Relaxed point defects in AgMg2AlS4 (I-42m)

Each is one defect in a periodic cell, named by the atoms that it adds and removes. Nearby atoms may have rearranged, and its site needn't be the most stable one. Unless it was free, the lattice is the bulk crystal's, which may come from another functional.

S in place of one Mg atom (Ag6Al6Mg11S25, charge -2), relaxed in r2SCAN:
48
Lattice="2.8591 -8.5773 -5.3743 2.8591 8.5773 -5.3743 8.5773 -2.8591 5.3743" pbc="T T T"
Mg 5.759 -2.808 -8.037
S 10.182 -1.111 -6.765
S 7.065 -4.408 -6.73
S 6.937 1.369 -6.679
S 4.48 -1.331 -6.586
S 4.491 4.47 -6.584
Ag 8.658 -2.739 -5.51
Al 5.691 -5.607 -5.361
Al 5.817 0.041 -5.352
Ag 8.538 2.797 -5.374
Ag 2.987 2.915 -5.334
Al 5.725 5.739 -5.313
S 12.339 -2.038 -4.371
S 6.982 -6.971 -4.105
S 10.095 -4.432 -4.103
S 10.184 1.282 -4.054
S 4.541 -4.292 -4.043
S 7.102 -1.273 -4.011
S 4.462 1.259 -3.983
S 7.068 4.471 -3.988
S 4.486 7.069 -3.964
Mg 8.468 -5.635 -2.76
Mg 5.735 -2.792 -2.661
Mg 8.665 0.006 -2.672
Mg 11.56 2.733 -2.656
Mg 5.768 2.864 -2.698
Mg 5.658 -8.405 -2.613
Mg 2.866 0.01 -2.637
Mg 8.575 5.779 -2.601
Mg 11.35 -3.04 -2.46
S 9.813 -7.143 -1.471
S 9.86 4.043 -1.438
S 7.279 -4.106 -1.263
S 4.173 -1.519 -1.261
S 7.306 1.536 -1.307
S 1.562 1.619 -1.333
S 9.903 -1.543 -1.212
Ag 0.157 -0.235 -0.196
Al 8.759 -8.52 0.047
Ag 11.44 -5.833 -0.009
Ag 5.741 0.018 0.044
Al 8.592 2.858 -0.003
Al 8.587 -2.854 0.078
S 9.897 1.614 1.348
S 10.567 -8.846 1.362
S 9.9 -4.161 1.356
S 7.306 -1.543 1.386
Mg 8.573 0.083 2.721

S in place of one Mg atom (Ag6Al6Mg11S25, charge +1, atomic moments summing to 0.7 μB), relaxed in r2SCAN:
48
Lattice="2.8591 -8.5773 -5.3743 2.8591 8.5773 -5.3743 8.5773 -2.8591 5.3743" pbc="T T T"
Mg 5.726 -2.869 -8.059
Mg 8.604 0.003 -7.949
S 4.487 -1.239 -6.726
S 6.984 -4.427 -6.646
S 10.206 -1.316 -6.63
S 7.169 1.241 -6.478
S 4.282 4.46 -6.502
Al 5.724 -5.874 -5.494
Ag 8.561 -2.837 -5.321
Al 5.766 -0.005 -5.308
Al 5.686 5.711 -5.303
Ag 8.646 2.857 -5.249
S 4.202 -4.5 -4.312
S 12.992 -1.166 -4.28
S 6.975 -7.019 -4.05
S 10.219 -4.339 -4.062
S 6.943 -1.395 -3.971
S 10.204 1.245 -3.983
S 4.428 1.278 -4.024
S 7.014 4.432 -4.009
S 4.458 7.037 -3.951
S 2.846 -5.654 -3.157
Mg 8.574 -5.637 -2.799
Mg 2.861 -0.059 -2.754
Mg 11.513 -2.799 -2.662
Mg 8.536 -0.032 -2.682
Mg 5.709 2.865 -2.674
Mg 5.621 -2.927 -2.616
Mg 11.456 2.862 -2.634
S 9.869 -7.214 -1.448
S 1.528 1.502 -1.432
S 7.249 -4.196 -1.345
S 4.088 -1.605 -1.319
S 9.887 -1.574 -1.339
S 7.278 1.574 -1.314
S 9.865 4.179 -1.338
Ag 11.347 -5.537 -0.215
Al 8.574 -8.428 -0.105
Ag 0.13 -0.178 -0.1
Ag 5.67 -0.002 -0.062
Al 8.557 -2.878 -0.047
Al 8.585 2.88 -0.016
Ag 11.381 -0.038 0.08
S 7.261 -1.566 1.25
S 9.833 -4.177 1.292
S 9.864 1.594 1.324
Mg 8.554 -0.009 2.598
Mg 5.734 -2.838 2.661

S in place of one Mg atom (Ag6Al6Mg11S25, charge -1, atomic moments summing to 0.7 μB), loosely relaxed in r2SCAN:
48
Lattice="2.8591 -8.5773 -5.3743 2.8591 8.5773 -5.3743 8.5773 -2.8591 5.3743" pbc="T T T"
S 4.702 2.813 -8.826
Mg 5.769 -2.852 -8.052
Mg 8.541 0.119 -7.979
S 7.072 -4.423 -6.712
S 4.49 -1.307 -6.667
S 10.165 -1.165 -6.706
S 6.974 1.34 -6.687
S 4.352 4.561 -6.603
Al 5.734 -5.664 -5.362
Ag 2.921 -2.869 -5.387
Ag 8.63 -2.774 -5.446
Al 5.814 0.03 -5.376
Ag 8.538 2.814 -5.418
Ag 2.955 2.88 -5.352
S 12.594 -1.777 -4.375
S 7.02 -7.003 -4.07
S 4.467 -4.402 -4.076
S 10.11 -4.439 -4.062
S 7.039 -1.314 -4.013
S 4.461 1.27 -4.029
S 10.129 1.3 -4.032
S 7.056 4.455 -4.037
S 4.5 7.039 -3.976
Mg 8.551 -5.733 -2.685
Mg 5.706 -2.893 -2.69
Mg 2.896 -0.014 -2.686
Mg 8.596 -0.018 -2.679
Mg 5.758 2.864 -2.716
Mg 11.396 -3.005 -2.565
S 1.607 1.593 -1.355
S 9.904 -7.259 -1.346
S 7.3 -4.153 -1.301
S 4.186 -1.555 -1.305
S 9.915 -1.557 -1.289
S 7.305 1.56 -1.322
S 9.827 4.171 -1.35
Ag 0.233 -0.197 -0.199
Al 8.595 -2.861 0.014
Al 2.879 -2.838 0.023
Ag 5.728 0.016 0.005
Al 8.581 2.862 0.007
Al 8.678 -8.513 0.084
S 9.893 -4.154 1.322
S 7.31 -1.553 1.328
S 9.892 1.596 1.331
Mg 8.579 -5.711 2.697
Mg 5.685 -2.774 2.708
Mg 8.601 0.022 2.679

S in place of one Al atom (Ag6Al5Mg12S25, charge +3), loosely relaxed in r2SCAN:
48
Lattice="2.8591 -8.5773 -5.3743 2.8591 8.5773 -5.3743 8.5773 -2.8591 5.3743" pbc="T T T"
Mg 5.822 -2.935 -8.1
Mg 8.651 -0.124 -8.062
Mg 5.634 2.922 -8.075
S 7.037 -4.472 -6.672
S 4.409 4.454 -6.678
S 10.165 -1.326 -6.633
S 4.461 -1.257 -6.54
S 6.974 1.245 -6.501
Ag 8.721 -3.029 -5.471
Al 5.724 -5.78 -5.361
S 5.718 -0.005 -5.39
Ag 2.835 -2.914 -5.319
S 6.949 -1.249 -4.279
S 4.437 1.241 -4.267
S 4.407 -4.476 -4.061
S 10.157 1.315 -4.085
S 7.009 4.444 -4.071
S 4.399 7.045 -4.056
S 6.968 -7.023 -3.96
S 10.182 -4.465 -3.97
S 12.786 -1.327 -4.049
Mg 5.6 -2.915 -2.661
Mg 11.375 -2.766 -2.732
Mg 2.78 -0.107 -2.685
Mg 8.619 0.126 -2.666
Mg 5.803 2.902 -2.66
Mg 8.596 5.708 -2.672
Mg 8.583 -5.751 -2.642
S 7.259 -4.118 -1.389
S 9.807 -1.54 -1.361
S 1.615 1.548 -1.378
S 9.911 -7.297 -1.304
S 4.172 -1.52 -1.317
S 7.247 1.545 -1.284
S 9.865 4.139 -1.308
Ag 11.324 0.083 -0.112
Al 8.622 -8.585 0.022
Al 2.857 -2.819 -0.001
Al 8.52 -2.837 -0.011
Al 8.592 2.849 0.016
Ag 5.793 -5.617 0.059
Ag 5.683 0.035 0.097
S 9.849 -4.162 1.248
S 7.257 -1.563 1.322
S 9.886 1.567 1.369
Mg 8.568 -5.687 2.681
Mg 8.573 -0.034 2.684
Ag 8.598 -2.845 5.265

S in place of one Al atom (Ag6Al5Mg12S25, charge +2, atomic moments summing to 0.7 μB), loosely relaxed in r2SCAN:
48
Lattice="2.8591 -8.5773 -5.3743 2.8591 8.5773 -5.3743 8.5773 -2.8591 5.3743" pbc="T T T"
Mg 5.778 -2.909 -8.086
Mg 8.63 -0.078 -8.05
Mg 5.668 2.888 -8.042
S 7.016 -4.462 -6.679
S 10.161 -1.324 -6.651
S 4.416 4.452 -6.683
S 4.392 -1.358 -6.612
S 7.055 1.303 -6.561
Al 5.714 -5.769 -5.362
Ag 8.679 -2.995 -5.447
S 5.723 -0.003 -5.377
Al 11.466 -0.02 -5.345
S 7.026 -1.306 -4.21
S 4.371 1.344 -4.15
S 10.157 1.307 -4.071
S 7.019 4.447 -4.07
S 6.987 -7.029 -4
S 4.412 -4.474 -4.042
S 10.166 -4.461 -4.003
S 12.768 -1.322 -4.028
S 4.412 7.034 -4.044
Mg 8.578 -5.751 -2.662
Mg 5.642 -2.881 -2.691
Mg 11.406 -2.823 -2.7
Mg 2.809 -0.052 -2.693
Mg 8.601 0.077 -2.687
Mg 5.768 2.9 -2.679
S 7.278 -4.113 -1.39
S 9.835 -1.547 -1.355
S 1.583 1.548 -1.351
S 9.885 -7.31 -1.312
S 4.163 -1.531 -1.334
S 7.255 1.552 -1.316
S 9.868 4.146 -1.316
Ag 11.346 0.073 -0.073
Ag 5.809 -5.617 0.036
Al 2.862 -2.823 -0.002
Al 8.546 -2.838 -0.012
Ag 5.695 0.019 0.041
Al 8.582 2.85 -0.004
Ag 11.388 -5.798 0.051
S 9.856 -4.153 1.273
S 7.266 -1.56 1.312
S 9.868 1.57 1.352
Mg 8.575 -5.694 2.684
Mg 5.737 -2.86 2.693
Mg 8.572 -0.027 2.684
Ag 8.586 -2.859 5.316

Ag in place of one S atom (Ag7Al6Mg12S23, charge +3), loosely relaxed in r2SCAN:
48
Lattice="2.8591 -8.5773 -5.3743 2.8591 8.5773 -5.3743 8.5773 -2.8591 5.3743" pbc="T T T"
Ag 5.7 -0.033 -8.499
Mg 5.784 -3.016 -8.037
S 7.106 -4.45 -6.683
S 10.118 -1.381 -6.692
S 4.447 -1.283 -6.716
S 4.382 4.391 -6.73
Al 5.783 -5.648 -5.347
Ag 8.598 -2.937 -5.339
Ag 2.793 -2.828 -5.218
Al 5.375 -0.365 -4.942
S 4.565 -4.249 -4.057
S 12.667 -1.262 -4.07
S 10.136 1.246 -4.058
S 6.975 4.403 -4.075
S 4.443 6.917 -4.101
S 7.036 -6.883 -3.956
S 10.175 -4.398 -3.995
S 7.085 -1.313 -4.019
S 4.376 1.325 -4.038
Mg 6.308 -8.995 -3.258
Mg 2.543 -5.155 -3.258
Mg 5.772 2.819 -2.658
Mg 11.399 2.869 -2.697
Mg 8.586 5.635 -2.662
Mg 8.654 -5.664 -2.602
Mg 11.295 -2.766 -2.627
Mg 2.834 0.058 -2.574
Mg 8.576 0.058 -2.607
Mg 5.816 -2.814 -2.517
S 1.592 1.672 -1.271
S 9.833 4.075 -1.317
S 9.91 -7.264 -1.249
S 7.356 -4.132 -1.248
S 4.185 -1.501 -1.249
S 9.843 -1.492 -1.238
S 7.263 1.554 -1.249
Al 8.504 -8.567 -0.101
Al 2.888 -2.935 -0.119
Ag 11.391 0.057 0.006
Al 8.587 -2.802 0.078
Ag 5.729 0.067 0.149
Al 8.559 2.838 0.075
Ag 6.01 -5.445 0.399
S 9.892 -4.099 1.405
S 7.247 -1.563 1.401
S 9.871 1.564 1.373
Mg 8.562 0.017 2.705
Ag 8.579 -2.863 4.877

Ag in place of one S atom (Ag7Al6Mg12S23, charge -1), loosely relaxed in r2SCAN:
48
Lattice="2.8591 -8.5773 -5.3743 2.8591 8.5773 -5.3743 8.5773 -2.8591 5.3743" pbc="T T T"
Mg 5.713 -2.794 -8.042
Ag 6.483 0.792 -7.285
S 10.005 -1.234 -6.946
S 4.43 4.246 -6.873
S 7.083 -4.329 -6.741
S 4.556 -1.134 -6.614
Al 5.769 -5.62 -5.45
Al 5.718 5.459 -5.461
Ag 8.62 -2.751 -5.39
Ag 7.695 1.958 -5.252
Ag 2.954 2.832 -5.299
Al 5.849 0.099 -4.979
Ag 3.474 -7.9 -4.586
S 7.177 -6.888 -4.229
S 4.499 -4.229 -4.209
S 12.439 -1.23 -4.243
S 9.983 1.366 -4.168
S 4.419 6.752 -4.234
S 10.197 -4.357 -4.063
S 7.089 4.247 -4.145
S 7.058 -1.425 -3.825
S 4.297 1.227 -3.785
Mg 5.776 -8.586 -3.216
Mg 2.812 -5.626 -3.191
Mg 8.601 -5.607 -2.715
Mg 11.491 -2.807 -2.66
Mg 5.736 2.839 -2.66
Mg 11.348 2.815 -2.701
Mg 8.558 5.634 -2.704
Mg 8.644 -0.019 -2.647
Mg 5.749 -2.966 -2.539
Mg 2.74 -0.101 -2.526
S 9.816 -7.246 -1.378
S 4.126 -1.671 -1.279
S 7.336 1.562 -1.297
S 1.543 1.667 -1.339
S 9.925 4.193 -1.286
S 7.266 -4.272 -1.205
S 9.909 -1.584 -1.239
Al 8.355 -8.509 -0.172
Ag 11.396 -5.615 -0.129
Ag 5.769 -0.083 -0.072
Al 8.565 -2.913 0.007
Al 8.631 2.902 -0.01
S 7.273 -1.605 1.33
S 9.883 1.58 1.342
S 9.853 -4.199 1.356
Mg 8.522 0.028 2.649

Ag in place of one S atom (Ag7Al6Mg12S23, charge -3), loosely relaxed in r2SCAN:
48
Lattice="2.8591 -8.5773 -5.3743 2.8591 8.5773 -5.3743 8.5773 -2.8591 5.3743" pbc="T T T"
Mg 5.66 -2.456 -8.107
Ag 6.17 0.401 -7.62
S 6.98 -4.269 -6.847
S 10.134 -1.298 -6.843
S 4.497 4.373 -6.73
S 4.252 -1.461 -6.248
Ag 7.707 1.78 -5.967
Al 5.748 -5.62 -5.518
Ag 8.549 -2.793 -5.412
Al 5.899 5.532 -5.364
Ag 2.976 2.848 -5.293
Al 5.641 0.121 -5.125
Ag 13.914 -3.139 -4.714
S 7.255 -6.856 -4.386
S 9.799 1.487 -4.258
S 7.237 4.111 -4.242
S 4.529 -4.345 -4.128
S 10.261 -4.249 -4.057
S 12.472 -0.79 -4.039
S 4.846 6.871 -3.997
S 7.063 -1.304 -3.907
S 4.254 1.273 -3.687
Mg 5.916 -8.232 -2.84
Mg 3.04 -5.698 -2.797
Mg 8.583 -5.518 -2.822
Mg 5.826 -2.917 -2.651
Mg 11.889 -2.82 -2.661
Mg 8.681 -0.001 -2.659
Mg 11.365 2.718 -2.741
Mg 5.752 2.905 -2.682
Mg 2.705 -0.069 -2.431
S 9.705 -7.222 -1.508
S 7.346 -4.166 -1.254
S 4.221 -1.661 -1.341
S 10.022 -1.579 -1.3
S 7.387 1.632 -1.306
S 9.963 4.183 -1.305
S 1.417 1.587 -1.174
Al 8.318 -8.382 -0.135
Ag 5.856 -0.1 -0.134
Ag 11.159 -5.918 0.036
Al 8.667 -2.861 -0.024
Al 8.646 2.942 0.049
S 7.354 -1.569 1.319
S 9.815 -4.176 1.431
S 9.918 1.632 1.377
Mg 5.727 -2.94 2.594
Mg 8.582 0.053 2.723

Ag in place of one S atom (Ag7Al6Mg12S23, charge +2, atomic moments summing to 0.4 μB), loosely relaxed in r2SCAN:
48
Lattice="2.8591 -8.5773 -5.3743 2.8591 8.5773 -5.3743 8.5773 -2.8591 5.3743" pbc="T T T"
Mg 5.71 -2.987 -8.061
Ag 6.014 0.28 -7.867
S 7.025 -4.468 -6.7
S 4.35 -1.366 -6.709
S 4.392 4.452 -6.675
S 10.158 -1.371 -6.642
Al 5.718 -5.728 -5.381
Ag 8.55 -2.94 -5.371
Al 5.562 -0.142 -5.256
S 4.486 -4.363 -4.057
S 10.145 -4.435 -4.065
S 7.061 -1.27 -4.102
S 4.416 1.332 -4.09
S 10.149 1.292 -4.075
S 6.997 4.427 -4.067
S 7.027 -6.971 -4.03
S 12.712 -1.289 -4.015
S 4.415 6.974 -4.022
Mg 6.005 -8.756 -2.861
Mg 2.75 -5.459 -2.848
Mg 8.614 -5.704 -2.679
Mg 5.754 -2.792 -2.665
Mg 11.32 -2.849 -2.686
Mg 2.849 0.034 -2.676
Mg 8.578 0.043 -2.677
Mg 5.742 2.847 -2.681
Mg 8.608 5.681 -2.674
S 7.327 -4.104 -1.369
S 9.879 -7.301 -1.333
S 4.165 -1.518 -1.317
S 9.863 -1.512 -1.319
S 1.545 1.562 -1.295
S 7.275 1.564 -1.322
S 9.89 4.14 -1.302
Al 2.891 -2.853 -0.05
Al 8.57 -8.565 -0.039
Al 8.583 -2.814 -0.008
Ag 5.73 0.031 0.036
Ag 11.401 0.023 -0.004
Al 8.578 2.843 0
Ag 11.322 -5.806 0.128
Ag 6.017 -5.409 0.31
S 9.882 -4.113 1.314
S 7.258 -1.575 1.322
S 9.849 1.539 1.324
Mg 8.578 -5.682 2.67
Mg 8.568 -0.031 2.673
Ag 8.571 -2.864 5.358

Ag in place of one S atom (Ag7Al6Mg12S23, charge -2, atomic moments summing to 0.4 μB), loosely relaxed in r2SCAN:
48
Lattice="2.8591 -8.5773 -5.3743 2.8591 8.5773 -5.3743 8.5773 -2.8591 5.3743" pbc="T T T"
Mg 5.725 -2.77 -8.06
Ag 6.398 0.857 -7.298
S 10.016 -1.32 -6.964
S 7.075 -4.327 -6.752
S 4.442 4.292 -6.828
S 4.516 -1.228 -6.583
Al 11.122 0.071 -5.58
Al 5.751 -5.622 -5.465
Ag 8.595 -2.755 -5.353
Ag 7.85 1.904 -5.409
Al 5.746 5.482 -5.415
Ag 2.971 2.81 -5.309
Al 5.814 0.161 -5.037
Ag 3.464 -7.907 -4.583
S 7.187 -6.896 -4.293
S 12.395 -1.198 -4.317
S 4.478 -4.264 -4.192
S 7.125 4.205 -4.166
S 4.489 6.807 -4.179
S 9.998 1.365 -4.095
S 10.224 -4.323 -4.033
S 7.03 -1.371 -3.837
S 4.289 1.228 -3.737
Mg 2.732 -5.636 -3.185
Mg 5.766 -8.43 -3.008
Mg 8.571 -5.596 -2.76
Mg 5.749 2.848 -2.66
Mg 11.363 2.812 -2.652
Mg 8.577 5.599 -2.715
Mg 5.75 -2.966 -2.574
Mg 11.608 -2.761 -2.646
Mg 8.648 -0.03 -2.617
Mg 2.73 -0.116 -2.515
S 9.739 -7.254 -1.423
S 1.523 1.664 -1.354
S 4.141 -1.68 -1.288
S 7.342 1.572 -1.28
S 9.937 4.195 -1.253
S 7.265 -4.267 -1.219
S 9.928 -1.611 -1.241
Ag 11.364 -5.689 -0.22
Ag 5.783 -0.123 -0.075
Al 8.585 -2.936 0.007
Al 8.626 2.911 0.013
S 7.296 -1.621 1.333
S 9.894 1.575 1.332
S 9.862 -4.232 1.356
Mg 8.51 0.047 2.657

Ag in place of one S atom (Ag7Al6Mg12S23, charge -4, atomic moments summing to 0.4 μB), loosely relaxed in r2SCAN:
48
Lattice="2.8591 -8.5773 -5.3743 2.8591 8.5773 -5.3743 8.5773 -2.8591 5.3743" pbc="T T T"
Ag 5.358 -0.28 -10.015
Mg 5.752 -2.31 -7.961
Ag 6.177 0.419 -7.539
S 10.117 -1.339 -6.892
S 7.013 -4.259 -6.813
S 4.448 4.391 -6.79
S 4.118 -1.506 -6.168
Ag 7.749 1.831 -6.027
Al 5.745 -5.625 -5.528
Ag 8.564 -2.751 -5.372
Al 5.673 0.006 -5.181
Ag 3.029 2.874 -5.226
S 7.206 -6.887 -4.36
S 4.492 -4.37 -4.167
S 12.437 -0.825 -4.151
S 9.8 1.488 -4.243
S 7.244 4.113 -4.245
S 4.837 6.836 -4.155
S 10.285 -4.22 -4.009
S 7.069 -1.331 -3.826
S 4.35 1.259 -3.697
Mg 5.811 -8.358 -2.862
Mg 8.588 -5.531 -2.852
Mg 2.966 -5.736 -2.812
Mg 5.824 -3.007 -2.673
Mg 11.329 2.755 -2.729
Mg 5.778 2.927 -2.663
Mg 11.964 -2.749 -2.572
Mg 8.684 0.015 -2.633
Mg 2.765 -0.065 -2.469
S 9.671 -7.257 -1.557
S 4.256 -1.695 -1.4
S 7.373 -4.194 -1.251
S 10.035 -1.537 -1.262
S 7.415 1.663 -1.264
S 9.958 4.222 -1.279
S 1.452 1.595 -1.242
Al 8.26 -8.396 -0.185
Ag 5.813 -0.075 -0.152
Al 3.054 -3.089 -0.08
Al 8.671 -2.846 -0.034
Ag 11.016 -5.953 0.053
Al 8.679 2.976 0.104
S 7.345 -1.545 1.291
S 9.975 1.695 1.434
S 9.783 -4.143 1.461
Mg 5.738 -2.939 2.576
Mg 8.605 0.075 2.688

Ag in place of one Mg atom (Ag7Al6Mg11S24, charge -1), relaxed in r2SCAN:
48
Lattice="2.8591 -8.5773 -5.3743 2.8591 8.5773 -5.3743 8.5773 -2.8591 5.3743" pbc="T T T"
Mg 5.728 -2.845 -8.064
Ag 5.707 2.848 -8.073
S 7.042 -4.428 -6.737
S 4.434 -1.281 -6.708
S 10.12 -1.288 -6.735
S 7.079 1.262 -6.614
S 4.361 4.465 -6.626
Al 5.723 -5.684 -5.391
Ag 8.575 -2.849 -5.39
Al 5.757 -0.009 -5.377
Al 11.43 -0.038 -5.376
Al 5.687 5.717 -5.369
Ag 2.863 2.855 -5.347
Ag 8.588 2.855 -5.336
S 7.014 -6.996 -4.067
S 4.471 -4.366 -4.13
S 10.128 -4.431 -4.055
S 12.685 -1.372 -4.135
S 7.023 -1.311 -4.019
S 4.434 1.266 -4.047
S 10.163 1.275 -4.039
S 7.016 4.445 -4.044
S 4.423 7.038 -4.043
Mg 5.693 -8.537 -2.682
Mg 8.566 -5.721 -2.684
Mg 5.699 -2.885 -2.693
Mg 11.447 -2.847 -2.704
Mg 2.871 -0.015 -2.684
Mg 8.594 -0.008 -2.686
Mg 5.733 2.849 -2.721
Mg 11.453 2.84 -2.67
Mg 8.574 5.724 -2.681
S 9.849 -7.289 -1.326
S 7.28 -4.156 -1.313
S 4.152 -1.576 -1.311
S 9.876 -1.573 -1.306
S 1.585 1.57 -1.346
S 7.282 1.555 -1.327
S 9.852 4.136 -1.339
Ag 11.434 -5.716 -0.026
Al 8.578 -2.867 0.005
Ag 5.709 -0.003 -0.001
Al 8.569 2.857 0
S 9.871 -4.155 1.327
S 7.288 -1.564 1.326
S 9.854 1.577 1.342
Mg 8.571 0.005 2.707
Ag 8.586 -2.865 5.338

Ag in place of one Al atom (Ag7Al5Mg12S24, charge -2), relaxed in r2SCAN:
48
Lattice="2.8591 -8.5773 -5.3743 2.8591 8.5773 -5.3743 8.5773 -2.8591 5.3743" pbc="T T T"
Ag 5.689 -0.018 -10.691
Mg 5.674 -2.864 -8.076
S 4.277 -1.43 -6.869
S 7.151 1.427 -6.861
S 6.997 -4.384 -6.69
S 10.132 -1.301 -6.734
S 4.429 4.429 -6.72
Al 5.708 -5.674 -5.38
Ag 8.564 -2.843 -5.352
Ag 5.728 -0.029 -5.369
Al 11.398 -0.01 -5.386
Al 5.727 5.69 -5.372
Ag 2.917 2.869 -5.327
S 7.05 -6.998 -4.127
S 10.112 -4.452 -4.105
S 4.416 -4.371 -4.081
S 12.691 -1.274 -4.052
S 4.436 6.985 -4.061
S 10.139 1.281 -4.035
S 7.02 4.421 -4.025
S 7.161 -1.433 -3.868
S 4.294 1.408 -3.872
Mg 5.718 -8.53 -2.725
Mg 2.9 -5.718 -2.712
Mg 8.565 -5.71 -2.705
Mg 5.763 -2.876 -2.666
Mg 11.419 -2.905 -2.707
Mg 8.604 -0.062 -2.652
Mg 11.432 2.845 -2.688
Mg 5.672 2.858 -2.667
Mg 2.856 0.042 -2.641
S 9.825 -7.312 -1.351
S 7.303 1.569 -1.353
S 7.329 -4.181 -1.268
S 4.15 -1.588 -1.309
S 9.941 -1.574 -1.272
S 1.503 1.575 -1.256
S 9.872 4.147 -1.319
Ag 11.391 -5.707 -0.077
Ag 5.712 -5.73 -0.025
Al 8.628 -2.863 0.008
Ag 5.75 -0.015 -0.049
Al 8.566 2.84 -0.006
S 7.3 -1.576 1.323
S 9.851 1.533 1.282
S 9.876 -4.156 1.372
Mg 5.722 -2.862 2.684
Mg 8.583 0.007 2.691

Ag in place of one Al atom (Ag7Al5Mg12S24, charge -1, atomic moments summing to 0.8 μB), relaxed in r2SCAN:
48
Lattice="2.8591 -8.5773 -5.3743 2.8591 8.5773 -5.3743 8.5773 -2.8591 5.3743" pbc="T T T"
Mg 5.669 -2.825 -8.087
S 4.251 -1.375 -6.864
S 7.176 1.355 -6.871
S 6.988 -4.365 -6.708
S 10.134 -1.307 -6.73
S 4.433 4.372 -6.698
Al 5.71 -5.669 -5.389
Ag 5.711 -0.015 -5.378
Al 11.409 -0.006 -5.396
Al 5.723 5.659 -5.366
Ag 14.266 -2.875 -5.322
Ag 8.513 -2.795 -5.333
Ag 2.942 2.817 -5.264
S 7.062 -6.986 -4.147
S 4.428 -4.369 -4.071
S 10.089 -4.422 -4.125
S 12.701 -1.274 -4.061
S 10.151 1.299 -4.055
S 4.437 6.98 -4.077
S 7.023 4.385 -4.037
S 7.149 -1.319 -3.862
S 4.308 1.307 -3.827
Mg 5.768 -8.56 -2.785
Mg 2.911 -5.744 -2.718
Mg 8.564 -5.707 -2.715
Mg 11.381 -2.869 -2.745
Mg 5.74 -2.843 -2.668
Mg 11.452 2.828 -2.674
Mg 8.58 5.698 -2.691
Mg 2.794 -0.015 -2.578
Mg 8.656 0.01 -2.611
Mg 5.688 2.856 -2.649
S 9.83 -7.293 -1.355
S 7.316 -4.153 -1.31
S 4.143 -1.604 -1.291
S 9.934 -1.566 -1.258
S 1.498 1.594 -1.264
S 7.298 1.572 -1.326
S 9.885 4.142 -1.321
Ag 5.725 -5.739 -0.068
Ag 11.408 -5.721 -0.071
Al 8.614 -2.87 0.015
Ag 5.754 -0.036 -0.044
Al 8.573 2.858 -0.008
S 7.294 -1.584 1.326
S 9.862 1.541 1.291
S 9.872 -4.175 1.359
Mg 8.566 0.009 2.683

Mg in place of one S atom (Ag6Al6Mg13S23, charge +2), loosely relaxed in r2SCAN:
48
Lattice="2.8591 -8.5773 -5.3743 2.8591 8.5773 -5.3743 8.5773 -2.8591 5.3743" pbc="T T T"
Mg 5.782 -2.974 -8.089
Mg 8.338 0.097 -7.935
S 9.989 -1.362 -6.809
S 4.585 -1.312 -6.756
S 4.51 4.38 -6.833
S 7.063 -4.498 -6.672
Mg 6.092 2.606 -6.034
Al 11.314 -0.207 -5.46
Al 5.993 -0.1 -5.474
Ag 2.872 2.839 -5.387
Al 5.778 -5.786 -5.347
Ag 8.677 -3.022 -5.34
Ag 3.087 -2.702 -5.311
S 4.612 1.297 -4.202
S 6.956 4.3 -4.226
S 7.145 -1.383 -4.053
S 12.682 -1.408 -4.125
S 4.415 6.992 -4.071
S 4.506 -4.472 -3.999
S 10.175 -4.541 -3.963
S 10.195 1.167 -4.017
S 6.968 -7.063 -3.91
Mg 2.188 -4.944 -3.841
Mg 2.932 0.037 -2.765
Mg 8.526 5.679 -2.752
Mg 5.774 -2.852 -2.675
Mg 11.466 -2.938 -2.652
Mg 11.327 2.911 -2.667
Mg 8.618 -5.811 -2.588
Mg 8.609 -0.085 -2.608
Mg 5.762 2.789 -2.596
S 4.21 -1.512 -1.355
S 7.317 -4.175 -1.311
S 9.938 -1.635 -1.273
S 1.631 1.522 -1.327
S 7.298 1.48 -1.278
S 9.785 4.145 -1.318
S 9.934 -7.377 -1.124
Al 2.867 -2.751 -0.081
Al 8.611 -2.896 0.033
Al 8.58 2.786 0.039
Ag 5.981 -5.758 0.103
Ag 5.699 0.015 0.124
S 9.914 -4.22 1.35
S 9.906 1.488 1.325
S 7.296 -1.618 1.35
Mg 8.602 -0.056 2.724
Ag 8.608 -2.907 5.279

Mg in place of one S atom (Ag6Al6Mg13S23, charge -2), relaxed in r2SCAN:
48
Lattice="2.8591 -8.5773 -5.3743 2.8591 8.5773 -5.3743 8.5773 -2.8591 5.3743" pbc="T T T"
Ag 5.493 0.603 -10.306
Mg 5.71 -2.861 -8.029
Mg 6.328 0.29 -7.779
S 10.309 -1.66 -6.912
S 7.037 -4.349 -6.688
S 4.465 4.37 -6.706
S 4.554 -1.16 -6.618
Ag 8.156 1.152 -6.048
Al 5.697 -5.651 -5.422
Ag 8.589 -2.699 -5.358
Ag 2.98 2.839 -5.291
Al 5.756 5.586 -5.285
Al 5.948 0.19 -5.056
S 7.194 -6.914 -4.342
S 12.04 -0.774 -4.197
S 7.097 4.196 -4.188
S 4.437 -4.314 -4.107
S 10.23 -4.311 -4.017
S 9.789 1.687 -3.972
S 4.531 6.971 -3.973
S 7.058 -1.366 -3.777
S 4.371 1.263 -3.787
Mg 2.617 -5.657 -3.121
Mg 6.293 -8.627 -2.858
Mg 8.538 -5.583 -2.772
Mg 11.587 -2.674 -2.76
Mg 8.74 5.378 -2.806
Mg 8.685 0.055 -2.59
Mg 11.424 2.844 -2.611
Mg 5.77 2.895 -2.626
Mg 5.716 -2.929 -2.519
Mg 2.768 -0.032 -2.526
S 9.702 -7.182 -1.409
S 1.451 1.632 -1.28
S 7.296 -4.201 -1.227
S 4.122 -1.603 -1.225
S 9.969 -1.563 -1.238
S 7.365 1.644 -1.23
S 10.104 4.251 -1.087
Al 7.862 -8.215 -0.343
Ag 11.409 -5.716 -0.181
Ag 5.881 -0.119 -0.067
Al 8.652 -2.912 -0.012
Al 8.668 2.949 0.07
S 7.349 -1.645 1.333
S 9.924 -4.201 1.363
S 9.878 1.551 1.382
Mg 8.446 0.054 2.725
